Relaxed crystal structures

LaMoSbO6 (P-421m), relaxed in r2SCAN+rVV10:
{"group": "P-42_1m", "cell": {"a": 5.537, "c": 9.061}, "sites": [["La", "2a", 0, 0, 0], ["Mo", "2c", 0, 0.5, 0.6893], ["Sb", "2c", 0, 0.5, 0.2803], ["O", "4e", 0.3267, 0.8267, 0.4269], ["O", "4e", 0.184, 0.684, 0.131], ["O", "4e", 0.2036, 0.7036, 0.7959]]}

LaMoBO6 (P21), relaxed in r2SCAN+rVV10:
{"group": "P2_1", "cell": {"a": 10.253, "b": 4.141, "c": 5.955, "beta": 115.57}, "sites": [["La", "2a", 0.1978, 0, 0.559], ["Mo", "2a", 0.3551, 0.5855, 0.1437], ["B", "2a", 0.0039, 0.4205, 0.119], ["O", "2a", 0.0278, 0.0934, 0.0974], ["O", "2a", 0.0065, 0.5223, 0.3323], ["O", "2a", 0.2683, 0.5044, 0.3416], ["O", "2a", 0.2552, 0.5003, 0.8131], ["O", "2a", 0.5405, 0.4979, 0.2779], ["O", "2a", 0.3391, 0.0071, 0.1173]]}

AcMoBO6 (P21), relaxed in r2SCAN+rVV10:
{"group": "P2_1", "cell": {"a": 10.446, "b": 4.232, "c": 6.016, "beta": 114.83}, "sites": [["Ac", "2a", 0.2003, 0, 0.5558], ["Mo", "2a", 0.3538, 0.5842, 0.1454], ["B", "2a", 0.0041, 0.4298, 0.1175], ["O", "2a", 0.0214, 0.1064, 0.0908], ["O", "2a", 0.009, 0.5277, 0.3305], ["O", "2a", 0.2709, 0.4965, 0.3454], ["O", "2a", 0.2569, 0.4958, 0.8231], ["O", "2a", 0.534, 0.4944, 0.2687], ["O", "2a", 0.3368, -0.0033, 0.124]]}

YMoBO6 (P21), relaxed in r2SCAN+rVV10:
{"group": "P2_1", "cell": {"a": 9.91, "b": 4.019, "c": 5.851, "beta": 116.94}, "sites": [["Y", "2a", 0.1924, 0, 0.5585], ["Mo", "2a", 0.3583, 0.5966, 0.1389], ["B", "2a", 0.0042, 0.4228, 0.1212], ["O", "2a", 0.0376, 0.0896, 0.1091], ["O", "2a", 0, 0.5293, 0.3327], ["O", "2a", 0.2614, 0.5319, 0.3287], ["O", "2a", 0.2544, 0.5136, 0.7942], ["O", "2a", 0.5536, 0.515, 0.2983], ["O", "2a", 0.3441, 0.0311, 0.1063]]}

LaMoBO6 (P21), relaxed in r2SCAN+rVV10:
{"group": "P2_1", "cell": {"a": 9.858, "b": 4.449, "c": 7.079, "beta": 112.45}, "sites": [["La", "2a", 0.3265, 0, 0.2239], ["Mo", "2a", 0.6549, 0.5672, 0.2876], ["B", "2a", 0.0724, 0.4271, 0.0485], ["O", "2a", 0.0474, 0.1145, 0.0353], ["O", "2a", 0.2122, 0.51, 0.1398], ["O", "2a", 0.5404, 0.351, 0.3884], ["O", "2a", 0.5454, 0.8654, 0.1455], ["O", "2a", 0.7814, 0.6981, 0.5199], ["O", "2a", 0.7473, 0.4042, 0.1453]]}

AcMoBO6 (P1), relaxed in r2SCAN+rVV10:
{"group": "P1", "cell": {"a": 10.439, "b": 4.228, "c": 6.03, "alpha": 89.84, "beta": 114.83, "gamma": 90.84}, "sites": [["Ac", "1a", 0.2006, 0, 0.5555], ["Ac", "1a", 0.7997, 0.4865, 0.4458], ["Mo", "1a", 0.3521, 0.5835, 0.1429], ["Mo", "1a", 0.648, 0.8979, 0.8574], ["B", "1a", 0.004, 0.5627, 0.1182], ["B", "1a", 0.9975, 0.0643, 0.8842], ["O", "1a", 0.0234, 0.8868, 0.092], ["O", "1a", 0.978, 0.3861, 0.9101], ["O", "1a", 0.0083, 0.4656, 0.3306], ["O", "1a", 0.9924, 0.9657, 0.6718], ["O", "1a", 0.2699, 0.4877, 0.3431], ["O", "1a", 0.7298, -0.011, 0.656], ["O", "1a", 0.256, 0.4903, 0.8216], ["O", "1a", 0.7445, -0.0103, 0.179], ["O", "1a", 0.5332, 0.5087, 0.2666], ["O", "1a", 0.467, -0.0267, 0.7338], ["O", "1a", 0.3344, 0.9956, 0.1217], ["O", "1a", 0.6659, 0.4857, 0.879]]}
